Relaxed surfaces of Ca4ScGa3O10 (P21/c)

Miller indices refer to the conventional cell with roughly a = 14.6 Å, b = 5.7 Å, c = 5.5 Å, beta = 89.5°. A slab's termination, or an adsorbate's site, needn't be the most stable one. Unless it was free, the lattice is the bulk crystal's, which may come from another functional.

A (010) slab (16 Ca, 12 Ga, 40 O and 4 Sc atoms), relaxed in r2SCAN with the first 30 atoms held:
72
Lattice="5.4929 0 0 -0.0827 14.5308 0 0 0 26.1894" pbc="T T F"
O 2.866 9.276 11.241
O 2.871 12.388 11.209
Ga 2.981 3.69 11.297
Ca 5.327 8.807 11.532
Ca 5.214 12.855 11.554
Sc 2.746 0 11.679
Ga 2.705 7.265 11.679
Ca 0.196 1.675 11.804
Ca 0.083 5.724 11.825
O 2.539 2.143 12.148
O 2.544 5.254 12.117
Ga 2.429 10.84 12.06
O 0.569 10.85 12.451
O 1.02 14.235 12.826
O 1.275 7.513 13.016
O 4.022 7.513 13.173
O 3.766 14.235 13.364
O 3.315 10.85 13.738
O 5.285 2.143 14.041
O 5.29 5.254 14.072
Ga 5.175 10.84 14.129
Ca 2.942 1.675 14.386
Ca 2.83 5.724 14.364
Sc 0 0 14.511
Ga -0.041 7.265 14.511
Ca 2.468 12.855 14.635
Ca 2.581 8.807 14.657
Ga 0.235 3.69 14.892
O 0.12 9.276 14.949
O 0.125 12.388 14.98
O 3.611 14.353 7.822
O 3.71 7.425 7.904
O 3.241 10.88 8.193
O 5.281 2.143 8.442
O 0.172 5.35 8.428
Ca 2.874 1.663 8.627
Ca 2.538 5.757 8.737
Ga 4.93 10.87 8.665
Sc 5.331 0.086 8.826
Ca 2.483 12.825 8.932
Ga 5.158 7.139 8.971
Ca 2.469 8.965 8.96
Ga 0.234 3.706 9.221
O 0.161 9.313 9.191
O 0.171 12.441 9.157
O 2.129 3.644 9.611
O 1.63 0.277 9.928
O 1.322 7.134 10.133
O 4.137 6.898 10.531
O 4.418 0.259 10.565
O 4.848 3.698 10.91
O 2.102 3.698 15.28
O 1.672 0.259 15.625
O 1.391 6.898 15.659
O 4.069 7.134 16.056
O 4.377 0.277 16.261
O 4.876 3.644 16.579
Ga 2.98 3.706 16.968
O 2.908 9.313 16.998
O 2.918 12.441 17.032
Ga 2.411 7.139 17.218
Ca 5.216 8.965 17.229
Ca 5.23 12.825 17.257
Sc 2.584 0.086 17.364
Ca 5.285 5.757 17.452
Ga 2.184 10.87 17.525
Ca 0.127 1.663 17.562
O 2.535 2.143 17.747
O 2.919 5.35 17.761
O 0.495 10.88 17.997
O 0.964 7.425 18.285
O 0.865 14.353 18.367

A (001) slab (16 Ca, 12 Ga, 40 O and 4 Sc atoms), relaxed in r2SCAN with the first 32 atoms held:
72
Lattice="5.6635 0 0 0 14.531 0 0 0 25.8952" pbc="T T F"
O 0.772 10.862 10.944
Ga 3.213 3.705 11.319
Ca 0.125 1.69 11.369
O 3.27 9.291 11.402
O 3.301 12.403 11.379
Ca 0.146 5.739 11.459
Sc 2.832 0.016 11.574
Ga 2.832 7.281 11.574
O 2.394 5.271 11.747
Ca 5.517 8.823 11.69
O 2.362 2.159 11.77
Ga 2.45 10.858 11.83
Ca 5.539 12.872 11.78
O 4.891 3.7 12.205
O 4.517 0.318 12.675
O 4.326 7.041 12.892
O 1.495 7.537 13.003
O 1.685 14.26 13.22
O 2.059 10.878 13.69
Ca 2.707 1.706 14.115
Ga 5.282 3.72 14.065
O 5.225 9.307 14.148
O 5.194 12.419 14.125
Ca 2.685 5.755 14.205
Sc 0 0.031 14.321
Ga 0 7.297 14.321
Ca 2.978 8.839 14.437
O 0.47 2.175 14.516
O 0.438 5.287 14.493
Ca 2.957 12.888 14.526
Ga 0.382 10.873 14.577
O 3.604 3.716 14.951
O 1.515 7.344 7.742
O 1.788 14.354 7.739
O 2.093 10.851 8.413
Ca 2.59 1.559 8.69
Sc 0.131 14.325 8.741
O 5.171 12.426 8.783
O 0.349 2.032 8.857
Ca 2.536 5.79 8.894
Ga 0.156 7.568 8.905
Ca 2.921 8.952 8.917
O 5.15 9.299 8.903
Ca 2.956 12.78 8.92
Ga 5.281 3.606 8.975
Ga 0.418 10.877 9.036
O 0.498 5.055 9.258
O 3.51 3.662 9.411
O 4.001 0.327 9.842
O 4.226 6.977 9.93
O 1.362 7.49 10.392
O 1.14 14.332 10.455
O 3.971 0.246 15.44
O 4.193 7.088 15.503
O 1.394 7.601 15.965
O 1.169 14.251 16.053
O 0.678 10.916 16.485
O 3.33 9.523 16.637
Ga 3.25 3.701 16.859
Ga 2.45 10.972 16.92
Ca 0.124 1.798 16.976
O 2.319 5.278 16.992
Ca 0.089 5.626 16.978
Ga 2.988 7.01 16.99
Ca 5.368 8.788 17.001
O 3.181 12.546 17.039
O 2.34 2.152 17.112
Sc 2.963 0.253 17.154
Ca 5.422 13.019 17.206
O 4.925 3.727 17.482
O 4.619 0.224 18.157
O 4.347 7.234 18.153

A (201) slab (24 Ca, 18 Ga, 60 O and 6 Sc atoms), relaxed in r2SCAN:
108
Lattice="5.6635 0 0 0 18.1665 0 0 0 28.3482" pbc="T T F"
O 1.044 3.276 7.373
Ca 5.613 15.252 7.633
Ca 2.098 1.39 7.786
O 0.94 13.309 7.846
O 2.592 6.628 7.875
O 3.461 15.359 7.914
O 0.974 17.237 8.144
Sc 5.46 3.253 8.786
Ca 2.319 4.739 8.779
Ga 3.307 7.835 8.857
Ga 2.54 16.565 8.877
O 3.547 2.757 8.999
Ga 0.092 12.502 9.196
Ca 2.886 13.493 9.203
O 5.043 7.613 9.358
O 3.352 18.14 9.402
O 4.328 11.383 9.535
O 0.917 1.899 9.726
O 2.517 9.072 9.893
Ca 5.572 18.069 10.012
O 0.336 4.719 10.092
Ca 0.28 9.526 10.063
O 5.05 14.041 10.06
O 1.455 11.774 10.233
O 2.033 15.487 10.42
Sc 2.881 1.599 10.68
Ga 5.288 6.325 10.665
Ga 2.976 10.742 10.9
O 3.543 5.849 11.189
Ga 0.41 14.991 11.206
O 5.214 16.515 11.738
O 4.531 1.187 11.794
Ca 0.313 2.968 11.839
O 4.419 9.749 11.841
O 1.728 0.416 11.91
O 0.46 7.25 12.021
O 2.518 3.17 12.137
Ca 2.718 7.846 12.142
O 1.519 9.966 12.205
Ca 5.636 11.815 12.234
O 3.372 12.182 12.286
Ca 2.972 16.626 12.251
Ga 3.28 4.747 12.675
O 0.853 13.944 12.713
Sc 0.052 18.136 13.027
Ga 0.071 8.977 13.079
Ga 2.53 13.374 13.349
O 4.933 4.204 13.459
Ca 2.814 1.456 13.774
O 2.499 5.741 13.997
O 4.24 8.137 13.985
O 3.374 14.859 14.009
Ca 3.067 10.315 14.063
O 1.229 16.95 14.197
O 4.061 17.735 14.152
O 0.542 1.659 14.34
Ca 0.235 6.203 14.285
O 1.408 8.382 14.363
O 5.331 10.777 14.351
Ca 5.646 15.062 14.574
O 2.101 12.314 14.889
Ga 5.362 3.144 15
Ga 2.903 7.542 15.269
Sc 2.884 16.549 15.322
O 3.684 2.574 15.635
Ga 0.449 11.771 15.673
O 0.54 4.336 16.062
Ca 2.804 4.703 16.114
O 4.35 6.552 16.143
Ca 0.14 18.059 16.098
Ca 5.55 8.672 16.206
O 5.349 13.348 16.211
O 3.292 9.268 16.327
O 4.56 16.102 16.438
O 1.587 6.77 16.508
Ca 3.145 13.55 16.509
O 2.382 0.004 16.611
O 1.699 15.331 16.555
Ga 3.242 1.527 17.142
O 0.712 10.669 17.159
Ga 0.145 5.776 17.448
Ga 2.457 10.193 17.683
Sc 0.049 14.919 17.669
O 4.865 1.031 17.928
O 4.286 4.744 18.115
O 2.218 2.477 18.288
Ca 3.112 6.992 18.285
O 3.168 11.799 18.256
Ca 2.74 16.616 18.336
O 5.349 7.446 18.455
O 3.748 14.619 18.622
O 1.497 5.135 18.814
O 0.52 16.545 18.947
O 2.211 8.905 18.99
Ca 0.054 3.025 19.145
Ga 2.924 4.017 19.152
O 0.715 13.761 19.349
Ga 0.475 8.683 19.491
Ga 5.372 18.12 19.471
Ca 5.151 11.78 19.569
Sc 2.628 13.265 19.562
O 3.805 17.447 20.204
O 0.629 1.159 20.434
O 3.772 3.209 20.502
O 5.424 9.89 20.473
Ca 4.929 15.128 20.562
Ca 2.781 1.267 20.715
O 3.876 13.242 20.975

A (011) slab (24 Ca, 18 Ga, 60 O and 6 Sc atoms), relaxed in r2SCAN with the first 46 atoms held:
108
Lattice="7.8897 0 0 -0.0576 14.5309 0 0 0 26.8983" pbc="T T F"
Ca 2.08 1.683 11.453
Ca 1.985 5.731 11.502
Ca 6.204 1.683 11.627
O 4.97 3.689 11.602
O 4.387 0.304 11.679
Ca 6.141 5.732 11.706
O 4.072 7.026 11.703
O 7.825 7.521 11.672
Ca 5.757 8.815 11.668
Ca 5.694 12.864 11.748
O 7.511 14.243 11.696
O 6.928 10.858 11.772
Ca 2.022 8.816 11.872
Ca 1.928 12.864 11.922
O 2.134 3.693 12.678
Ga 3.955 3.705 13.21
O 3.834 9.291 13.23
O 3.815 12.402 13.192
O 2.088 0.311 13.276
O 7.529 2.158 13.472
O 7.555 5.27 13.478
O 2.047 7.033 13.564
Ga 7.515 10.856 13.577
Sc 0.121 0.016 13.659
Sc 4.065 0.016 13.659
Ga 0.558 3.707 13.741
Ga 0.092 7.282 13.659
Ga 4.037 7.282 13.659
O 6.026 7.53 13.753
O 0.519 9.293 13.84
O 0.545 12.405 13.845
O 5.985 14.253 14.041
O 4.258 2.161 14.126
O 4.239 5.272 14.088
Ga 4.118 10.858 14.108
O 5.94 10.87 14.64
Ca 6.145 1.699 15.396
Ca 6.051 5.747 15.445
O 1.145 3.705 15.545
O 0.562 0.32 15.622
Ca 2.379 1.699 15.57
Ca 2.316 5.748 15.649
O 0.248 7.042 15.646
O 4.001 7.537 15.615
Ca 1.933 8.831 15.611
O 3.687 14.259 15.639
O 0.224 0.248 7.568
Ca 6.167 1.474 7.615
O 3.8 14.336 7.597
O 0.897 3.668 7.675
O 0.18 7.166 7.803
O 3.711 7.419 7.812
Ca 1.842 13.02 7.82
Ca 5.932 8.125 7.907
O 2.715 10.975 7.914
Ca 1.877 1.745 7.96
Ca 1.895 5.692 8.006
Ca 1.862 8.824 8.058
Ca 5.534 12.772 8.125
O 5.912 3.393 8.763
O 7.564 12.368 9.138
Ga 7.717 3.706 9.175
O 7.565 9.329 9.207
O 5.939 0.193 9.348
O 3.438 2.137 9.565
O 3.41 5.2 9.64
Ga 3.359 10.863 9.646
Sc 3.961 0.096 9.689
Ga -0.028 7.225 9.738
Ga 3.921 7.203 9.725
Sc 7.83 14.432 9.687
Ga 4.399 3.7 9.787
O 5.897 7.056 9.791
O 1.942 7.483 9.925
O 4.316 12.421 9.93
O 1.941 14.191 9.9
O 0.248 2.053 10.021
O 4.208 9.29 9.967
Ga 0.007 10.846 10.13
O 0.16 5.215 10.151
O 1.79 10.876 10.752
Ca 6.222 8.956 15.744
O 3.082 10.821 15.706
Ca 1.862 12.863 15.799
Ca 6.134 12.863 15.99
O 6.296 3.75 16.563
O 0.058 11.978 16.988
Ga 0.186 3.779 17.182
O 6.215 0.251 17.317
O 3.94 1.959 17.288
Ga 4.655 3.527 17.33
O 0.126 9.014 17.376
O 3.675 4.965 17.453
O 5.974 6.902 17.488
Ga 7.804 7.164 17.489
Ga 4.291 7.737 17.476
O 4.907 9.455 17.564
Ga 3.785 10.89 17.559
Sc 4.039 14.388 17.595
Sc 0.316 0.39 17.653
O 4.624 12.458 17.656
Ga 0.735 10.655 17.912
O 2.064 14.147 17.877
O 0.648 2.31 18.039
O 0.53 5.446 17.984
O 2.566 7.421 17.958
O 2.332 10.6 18.634
Ca 2.421 5.637 19.044

A (100) slab (16 Ca, 12 Ga, 40 O and 4 Sc atoms), relaxed in r2SCAN with the first 24 atoms held:
72
Lattice="5.4929 0 0 0 11.327 0 0 0 29.5602" pbc="T T F"
Ca 2.55 0.125 12.876
Ca 5.297 2.707 12.876
Ca 2.55 5.788 12.876
Ca 5.297 8.37 12.876
O 0.208 0.47 13.343
O 2.954 2.362 13.343
O 0.208 6.133 13.343
O 2.954 8.026 13.343
Ga 2.512 3.213 14.891
O 0.652 3.604 14.881
O 3.398 4.891 14.881
Ga 5.258 5.282 14.891
Ga 2.512 8.877 14.891
O 0.652 9.268 14.881
O 3.398 10.555 14.881
Ga 5.258 10.945 14.891
O 0.203 0.438 16.455
O 2.949 2.394 16.455
O 0.203 6.102 16.455
O 2.949 8.057 16.455
Ca 2.663 0.146 16.924
Ca 5.41 2.685 16.924
Ca 2.663 5.81 16.924
Ca 5.41 8.349 16.924
O 2.433 6.446 7.819
O 5.179 7.712 7.819
Ga 0.772 6.458 8.589
Ga 3.519 7.701 8.589
O 5.489 4.856 9.043
O 2.743 9.302 9.043
O 5.381 0.117 9.138
O 2.635 2.715 9.138
Ca 3.209 4.805 9.129
Ca 0.463 9.354 9.129
Ca 3.1 0.379 9.394
Ca 0.353 2.453 9.394
O 1.348 6.959 10.406
O 4.095 7.2 10.406
O 1.66 1.122 11.074
O 4.406 1.71 11.074
Sc 5.462 5.56 11.128
Sc 2.715 8.599 11.128
Sc 5.473 0.02 11.267
Sc 2.727 2.812 11.267
O 3.812 4.547 11.464
O 1.065 9.612 11.464
O 1.136 4.043 11.601
O 3.882 10.116 11.601
O 1.277 4.132 18.113
O 4.023 10.027 18.113
O 4.137 4.37 18.198
O 1.39 9.788 18.198
Ga 0.04 5.736 18.412
Ga 2.787 8.422 18.412
Ga 2.777 3.124 18.464
O 1.523 6.952 18.544
O 4.269 7.207 18.544
Ga 0.03 11.035 18.464
O 0.637 1.337 19.113
O 3.383 1.495 19.113
Ca 3.082 6.03 20.225
Ca 0.336 8.129 20.225
Ca 0.297 3.646 20.299
Ca 3.044 10.513 20.299
O 5.424 5.782 20.41
O 2.677 8.377 20.41
O 2.578 3.712 20.539
O 5.325 10.447 20.539
Ga 0.459 0.771 20.977
Ga 3.205 2.061 20.977
O 2.138 0.767 21.686
O 4.884 2.065 21.686
